Relaxed structures: InAs0.375P0.625/In0.9375Ga0.0625P on InP(001)

Each layer is strained to the substrate's lattice, and an alloy is one quasirandom cell.

A superlattice of the two layers (As11GaIn47P37), relaxed in r2SCAN:
96
Lattice="8.3226 0 0 0 8.3226 0 0 0 35.6013" pbc="T T T"
In 8.285 0.005 0.733
In 8.285 4.157 0.733
In 4.201 4.171 0.753
In 4.201 8.313 0.753
As 2.074 4.17 2.261
P 6.251 4.168 2.257
As 2.074 8.313 2.261
P 6.251 8.316 2.257
In 6.245 2.081 3.717
In 6.281 6.242 3.749
In 2.081 2.081 3.802
In 2.04 6.242 3.835
As 4.186 2.081 5.323
As 8.301 2.081 5.323
As 4.182 6.242 5.315
P 8.299 6.242 5.305
In 8.315 4.211 6.83
In 8.315 8.273 6.83
In 4.167 4.165 6.883
In 4.167 8.319 6.883
P 2.063 4.177 8.323
P 6.258 4.177 8.325
P 2.063 8.307 8.323
P 6.258 8.307 8.325
In 2.033 2.081 9.775
In 6.287 2.081 9.758
In 2.078 6.242 9.821
In 6.245 6.242 9.805
As 4.171 2.081 11.284
P 8.31 2.081 11.282
P 4.173 6.242 11.276
P 8.312 6.242 11.28
In 8.282 4.164 12.745
In 8.282 8.32 12.745
In 4.205 4.212 12.795
In 4.205 8.272 12.795
As 2.065 4.181 14.285
P 6.261 4.181 14.287
As 2.065 8.303 14.285
P 6.261 8.303 14.287
In 6.246 2.081 15.729
In 2.081 2.081 15.813
In 6.296 6.242 15.791
In 2.022 6.242 15.874
As 4.186 2.081 17.331
As 8.301 2.081 17.334
As 4.18 6.242 17.334
P 8.299 6.242 17.366
In 4.17 0 18.896
In 4.17 4.161 18.896
In 8.314 4.191 18.868
In 8.314 8.293 18.868
P 2.073 0.007 20.344
P 2.073 4.155 20.344
P 6.25 -0.001 20.353
P 6.25 4.162 20.353
In 2.072 2.081 21.834
In 6.25 2.081 21.814
In 2.08 6.242 21.799
In 6.243 6.242 21.808
P 4.178 2.081 23.291
P 8.305 2.081 23.306
P 0.001 6.242 23.26
P 4.161 6.242 23.257
In 4.184 4.181 24.74
In 8.3 4.183 24.745
In 4.184 8.303 24.74
In 8.3 8.301 24.745
P 2.082 0 26.162
P 2.082 4.162 26.162
P 6.241 4.264 26.254
P 6.241 8.22 26.254
In 2.081 2.081 27.611
In 6.242 2.081 27.613
In 2.081 6.242 27.611
Ga 6.242 6.242 27.611
P 4.263 6.242 28.969
P 8.221 6.242 28.971
P 0.001 2.081 29.062
P 4.16 2.081 29.062
In 4.179 4.186 30.48
In 8.305 4.184 30.482
In 4.18 8.298 30.48
In 8.305 8.3 30.482
P 2.082 4.18 31.933
P 2.082 8.304 31.933
P 6.241 4.162 31.96
P 6.241 8.322 31.96
In 2.09 2.081 33.396
In 6.233 2.081 33.413
In 2.081 6.242 33.424
In 6.243 6.242 33.411
P 4.164 2.081 34.889
P 8.32 2.081 34.862
P 4.172 6.242 34.88
P 8.313 6.242 34.879
